Relaxed structures from a DFT study of an adlayer of C6H6 on Si-terminated C49-TiSi2(021) (axes a < c < b)

They can include metastable forms and reference structures, such as a clean host or a free molecule. Learned potentials proposed many of the starting structures, and made any amorphous part.

A slab (C30H30Si60Ti30), relaxed in rev-vdW-DF2 with the first 50 atoms held:
150
Lattice="11.7086 0 0 -1.6479 11.592 0 0 0 27.5" pbc="T T F"
Si 1.822 2.099 6
Si 10.859 4.418 6
Si 8.188 6.736 6
Si 5.517 9.055 6
Si 2.845 11.373 6
Si 8.806 2.053 6.371
Si 6.135 4.371 6.371
Si 3.464 6.689 6.371
Si 0.793 9.008 6.371
Si 9.83 11.326 6.371
Ti 7.108 0.096 7.026
Ti 4.437 2.414 7.026
Ti 1.766 4.732 7.026
Ti -0.906 7.051 7.026
Ti 8.132 9.369 7.026
Ti 11.299 2.226 7.299
Ti 8.627 4.544 7.299
Ti 5.956 6.863 7.299
Ti 3.285 9.181 7.299
Ti 0.614 11.499 7.299
Si 9.6 0.269 7.954
Si 6.929 2.587 7.954
Si 4.258 4.906 7.954
Si 1.586 7.224 7.954
Si -1.085 9.543 7.954
Si 4.876 0.222 8.325
Si 2.205 2.541 8.325
Si -0.466 4.859 8.325
Si 8.571 7.177 8.325
Si 5.9 9.496 8.325
Si 0.732 0.844 9.162
Si 9.77 3.162 9.162
Si 7.098 5.481 9.162
Si 4.427 7.799 9.162
Si 1.756 10.117 9.162
Si 7.717 0.797 9.533
Si 5.045 3.115 9.533
Si 2.374 5.434 9.533
Si -0.297 7.752 9.533
Si 8.74 10.07 9.533
Ti 3.347 1.158 10.188
Ti 0.676 3.477 10.188
Ti 9.713 5.795 10.188
Ti 7.042 8.114 10.188
Ti 4.371 10.432 10.188
Ti 10.209 0.97 10.46
Ti 7.538 3.289 10.46
Ti 4.866 5.607 10.46
Ti 2.195 7.926 10.46
Ti -0.476 10.244 10.46
Si 5.868 1.348 11.128
Si 3.165 3.656 11.145
Si 9.564 8.28 11.12
Si 6.868 10.629 11.114
Si 0.498 5.957 11.166
Si 1.126 1.277 11.48
Si 10.173 3.629 11.469
Si 7.49 5.959 11.481
Si 4.807 8.245 11.492
Si 2.138 10.549 11.492
Si 8.73 1.971 12.345
Si 6.024 4.259 12.3
Si 3.361 6.569 12.325
Si 0.679 8.879 12.333
Si 9.688 11.164 12.289
Si 7.663 8.765 12.708
Si 3.938 1.822 12.769
Si 1.265 4.165 12.911
Si 10.301 6.446 12.87
Si 4.993 11.139 12.876
Ti 11.279 2.153 13.228
Ti 8.548 4.517 13.218
Ti 5.929 6.813 13.345
Ti 0.509 11.411 13.314
Ti 3.266 9.138 13.384
Ti 6.524 2.092 13.572
Ti 3.802 4.381 13.585
Ti 1.132 6.696 13.589
Ti 10.133 8.985 13.611
Ti 7.476 11.388 13.582
Si 4.704 0.061 14.258
Si 2.19 2.338 14.332
Si 11.045 4.613 14.323
Si 8.432 7.021 14.3
Si 5.925 9.31 14.265
Si 11.526 0.034 14.606
Si 6.224 4.48 14.62
Si 3.542 6.781 14.654
Si 0.903 9.102 14.652
Si 8.932 2.315 14.753
H 8.893 9.209 15.429
H 6.752 11.49 15.386
H 2.354 0.218 15.612
C 8.584 10.288 15.613
C 7.011 10.361 15.598
C 4.323 1.007 15.945
C 2.794 1.235 15.867
H 4.874 1.978 15.889
C 10.528 4.351 16.18
C 9.887 2.953 16.35
H 9.71 5.111 16.265
H 10.727 2.216 16.36
H -0.853 7.49 16.668
C 6.382 10.221 16.948
C 9.176 10.72 16.923
H 5.35 9.866 16.988
H -1.441 10.78 16.995
C 4.723 0.309 17.205
C 2.158 1.567 17.187
H 1.225 2.138 17.207
H 0.685 5.166 17.159
H 4.063 11.438 17.242
C -0.226 4.583 17.318
C 9.227 2.883 17.698
C -1.023 7.814 17.699
H 8.312 2.299 17.84
H 6.459 7.453 17.784
H 0.808 8.961 17.793
H 6.977 5.011 17.87
C 5.656 6.725 17.926
H 8.807 6.769 17.87
C 5.944 5.358 17.966
H 4.103 8.229 18.025
C 8.44 10.913 18.044
C 4.91 4.431 18.128
C 4.335 7.162 18.057
C 7.045 10.55 18.079
H 5.131 3.36 18.151
C 3.303 6.235 18.225
C 3.948 0.345 18.311
C 2.704 1.098 18.329
C 3.591 4.869 18.255
H 2.272 6.584 18.326
C -0.09 8.639 18.33
H 2.787 4.139 18.368
C 9.532 7.416 18.372
C -0.584 4.154 18.551
C 9.862 3.459 18.748
H 6.544 10.465 19.047
H 8.944 11.203 18.967
H 2.644 11.459 19.232
H 2.22 1.298 19.289
H 0.046 4.373 19.418
C -0.313 9.063 19.642
C 9.307 7.838 19.682
H 9.452 3.377 19.758
H 0.415 9.71 20.137
H 8.403 7.527 20.209
C 10.241 8.662 20.317
H 10.068 8.993 21.343

A slab (C30H30Si60Ti30), relaxed in rev-vdW-DF2 with the first 50 atoms held:
150
Lattice="11.7086 0 0 -1.6479 11.592 0 0 0 27.5" pbc="T T F"
Si 1.822 2.099 6
Si 10.859 4.418 6
Si 8.188 6.736 6
Si 5.517 9.055 6
Si 2.845 11.373 6
Si 8.806 2.053 6.371
Si 6.135 4.371 6.371
Si 3.464 6.689 6.371
Si 0.793 9.008 6.371
Si 9.83 11.326 6.371
Ti 7.108 0.096 7.026
Ti 4.437 2.414 7.026
Ti 1.766 4.732 7.026
Ti -0.906 7.051 7.026
Ti 8.132 9.369 7.026
Ti 11.299 2.226 7.299
Ti 8.627 4.544 7.299
Ti 5.956 6.863 7.299
Ti 3.285 9.181 7.299
Ti 0.614 11.499 7.299
Si 9.6 0.269 7.954
Si 6.929 2.587 7.954
Si 4.258 4.906 7.954
Si 1.586 7.224 7.954
Si -1.085 9.543 7.954
Si 4.876 0.222 8.325
Si 2.205 2.541 8.325
Si -0.466 4.859 8.325
Si 8.571 7.177 8.325
Si 5.9 9.496 8.325
Si 0.732 0.844 9.162
Si 9.77 3.162 9.162
Si 7.098 5.481 9.162
Si 4.427 7.799 9.162
Si 1.756 10.117 9.162
Si 7.717 0.797 9.533
Si 5.045 3.115 9.533
Si 2.374 5.434 9.533
Si -0.297 7.752 9.533
Si 8.74 10.07 9.533
Ti 3.347 1.158 10.188
Ti 0.676 3.477 10.188
Ti 9.713 5.795 10.188
Ti 7.042 8.114 10.188
Ti 4.371 10.432 10.188
Ti 10.209 0.97 10.46
Ti 7.538 3.289 10.46
Ti 4.866 5.607 10.46
Ti 2.195 7.926 10.46
Ti -0.476 10.244 10.46
Si 5.868 1.348 11.128
Si 3.165 3.657 11.145
Si 9.564 8.28 11.121
Si 6.866 10.63 11.114
Si 0.498 5.957 11.167
Si 1.125 1.278 11.479
Si 10.173 3.629 11.469
Si 7.49 5.96 11.481
Si 4.807 8.245 11.493
Si 2.139 10.548 11.492
Si 8.729 1.971 12.343
Si 6.024 4.259 12.301
Si 3.361 6.569 12.326
Si 0.679 8.879 12.334
Si 9.687 11.164 12.288
Si 7.661 8.768 12.708
Si 3.938 1.821 12.77
Si 1.265 4.165 12.915
Si 10.302 6.446 12.871
Si 4.988 11.14 12.88
Ti 11.278 2.155 13.227
Ti 8.548 4.518 13.217
Ti 5.929 6.814 13.345
Ti 0.506 11.409 13.307
Ti 3.265 9.139 13.386
Ti 6.524 2.091 13.571
Ti 3.803 4.381 13.584
Ti 1.132 6.697 13.591
Ti 10.132 8.987 13.611
Ti 7.475 11.388 13.581
Si 4.696 0.065 14.267
Si 2.187 2.335 14.326
Si 11.044 4.613 14.326
Si 8.43 7.024 14.296
Si 5.923 9.312 14.268
Si 11.527 0.037 14.605
Si 6.226 4.48 14.621
Si 8.932 2.313 14.749
Si 3.542 6.781 14.654
Si 0.902 9.104 14.655
H 8.89 9.215 15.432
H 6.749 11.497 15.377
H 2.336 0.245 15.64
C 8.581 10.294 15.613
C 7.008 10.367 15.597
C 2.788 1.259 15.879
H 4.875 1.98 15.901
C 4.314 1.014 15.954
C 10.507 4.356 16.179
H 9.683 5.112 16.245
H 10.711 2.221 16.38
C 9.87 2.957 16.351
H -0.905 7.543 16.656
C 6.379 10.245 16.949
C 9.175 10.735 16.918
H 5.347 9.893 16.993
H -1.442 10.787 16.991
C 4.701 0.313 17.217
C 2.163 1.623 17.196
H 1.242 2.213 17.213
H 0.639 5.197 17.182
C -0.269 4.606 17.33
H 4.03 11.418 17.257
C 9.188 2.897 17.689
H 8.697 6.806 17.739
C 10.593 7.831 17.69
H 8.273 2.311 17.821
H 6.357 7.521 17.771
H 6.867 5.078 17.873
C 5.553 6.797 17.923
H 0.719 8.954 17.903
C 5.836 5.43 17.972
H 4.005 8.308 18.016
C 8.438 10.946 18.036
C 4.801 4.507 18.146
C 4.234 7.24 18.056
C 7.042 10.589 18.076
H 5.018 3.436 18.174
C 3.2 6.318 18.238
C 3.929 0.373 18.325
C 2.702 1.154 18.341
C 3.483 4.951 18.278
H 2.17 6.67 18.343
C 9.407 7.421 18.299
H 2.678 4.225 18.401
C -0.202 8.62 18.391
C 11.063 4.188 18.561
C 9.801 3.487 18.744
H 6.541 10.519 19.044
H 8.944 11.244 18.956
H 2.615 11.484 19.248
H 2.227 1.375 19.301
H -0.034 4.422 19.437
C 9.133 7.793 19.615
H 9.374 3.414 19.747
C -0.475 8.995 19.708
H 8.205 7.471 20.091
C 10.049 8.579 20.32
H 0.238 9.613 20.259
H 9.839 8.87 21.351

A slab (C30H30Si60Ti30), relaxed in rev-vdW-DF2 with the first 50 atoms held:
150
Lattice="11.7086 0 0 -1.6479 11.592 0 0 0 27.5" pbc="T T F"
Si 1.822 2.099 6
Si 10.859 4.418 6
Si 8.188 6.736 6
Si 5.517 9.055 6
Si 2.845 11.373 6
Si 8.806 2.053 6.371
Si 6.135 4.371 6.371
Si 3.464 6.689 6.371
Si 0.793 9.008 6.371
Si 9.83 11.326 6.371
Ti 7.108 0.096 7.026
Ti 4.437 2.414 7.026
Ti 1.766 4.732 7.026
Ti -0.906 7.051 7.026
Ti 8.132 9.369 7.026
Ti 11.299 2.226 7.299
Ti 8.627 4.544 7.299
Ti 5.956 6.863 7.299
Ti 3.285 9.181 7.299
Ti 0.614 11.499 7.299
Si 9.6 0.269 7.954
Si 6.929 2.587 7.954
Si 4.258 4.906 7.954
Si 1.586 7.224 7.954
Si -1.085 9.543 7.954
Si 4.876 0.222 8.325
Si 2.205 2.541 8.325
Si -0.466 4.859 8.325
Si 8.571 7.177 8.325
Si 5.9 9.496 8.325
Si 0.732 0.844 9.162
Si 9.77 3.162 9.162
Si 7.098 5.481 9.162
Si 4.427 7.799 9.162
Si 1.756 10.117 9.162
Si 7.717 0.797 9.533
Si 5.045 3.115 9.533
Si 2.374 5.434 9.533
Si -0.297 7.752 9.533
Si 8.74 10.07 9.533
Ti 3.347 1.158 10.188
Ti 0.676 3.477 10.188
Ti 9.713 5.795 10.188
Ti 7.042 8.114 10.188
Ti 4.371 10.432 10.188
Ti 10.209 0.97 10.46
Ti 7.538 3.289 10.46
Ti 4.866 5.607 10.46
Ti 2.195 7.926 10.46
Ti -0.476 10.244 10.46
Si 5.868 1.348 11.129
Si 3.165 3.657 11.146
Si 9.564 8.28 11.12
Si 6.866 10.63 11.114
Si 0.498 5.956 11.167
Si 1.125 1.278 11.478
Si 10.174 3.629 11.469
Si 7.491 5.959 11.481
Si 4.807 8.245 11.493
Si 2.139 10.547 11.491
Si 8.73 1.971 12.344
Si 6.024 4.259 12.301
Si 3.362 6.569 12.325
Si 0.679 8.878 12.333
Si 9.688 11.164 12.288
Si 7.661 8.767 12.707
Si 3.938 1.821 12.769
Si 1.266 4.164 12.916
Si 10.302 6.445 12.871
Si 4.99 11.139 12.882
Ti 11.279 2.154 13.228
Ti 8.548 4.517 13.218
Ti 5.93 6.814 13.344
Ti 0.507 11.408 13.304
Ti 3.266 9.138 13.386
Ti 6.524 2.091 13.573
Ti 3.804 4.381 13.584
Ti 1.133 6.696 13.59
Ti 10.132 8.986 13.611
Ti 7.477 11.388 13.581
Si 4.694 0.063 14.265
Si 2.189 2.333 14.329
Si 11.046 4.614 14.325
Si 8.431 7.022 14.296
Si 5.927 9.312 14.271
Si 11.532 0.035 14.605
Si 6.226 4.481 14.621
Si 3.543 6.781 14.654
Si 0.903 9.105 14.654
Si 8.935 2.314 14.752
H 8.897 9.206 15.424
H 6.763 11.495 15.383
C 8.593 10.286 15.61
C 7.02 10.365 15.599
H 2.344 0.252 15.652
C 2.798 1.264 15.886
H 4.886 1.984 15.889
C 4.325 1.019 15.951
C 10.519 4.356 16.179
H 9.697 5.113 16.253
H 10.72 2.221 16.375
C 9.88 2.957 16.352
H -0.88 7.534 16.657
C 9.192 10.715 16.917
H 5.359 9.894 16.996
C 6.394 10.239 16.952
H -1.425 10.762 16.986
C 4.723 0.325 17.214
C 2.184 1.633 17.207
H 1.26 2.219 17.228
H 0.66 5.188 17.172
H 4.053 11.431 17.247
C -0.249 4.601 17.325
C 9.206 2.897 17.695
H 8.724 6.791 17.735
C -1.087 7.811 17.694
H 8.291 2.311 17.831
H 6.4 7.511 17.764
H 6.917 5.069 17.869
C 5.598 6.784 17.918
H 0.752 8.925 17.917
C 5.886 5.418 17.968
H 4.046 8.291 18.01
C 8.459 10.921 18.039
C 4.852 4.493 18.144
C 4.278 7.224 18.051
C 7.062 10.572 18.079
H 5.072 3.423 18.174
C 3.246 6.3 18.235
C 3.961 0.391 18.328
C 2.733 1.17 18.35
C 3.534 4.934 18.277
H 2.216 6.649 18.34
C 9.436 7.397 18.301
H 2.731 4.206 18.403
C -0.169 8.588 18.402
C 11.089 4.182 18.558
C 9.826 3.484 18.747
H 6.562 10.499 19.048
H 8.969 11.209 18.96
H 2.265 1.394 19.312
H 2.655 11.507 19.251
H -0.002 4.412 19.43
C 9.166 7.754 19.621
C -0.439 8.949 19.724
H 9.405 3.41 19.753
H 8.237 7.43 20.095
C 10.084 8.53 20.333
H 0.276 9.558 20.281
H 9.875 8.81 21.368
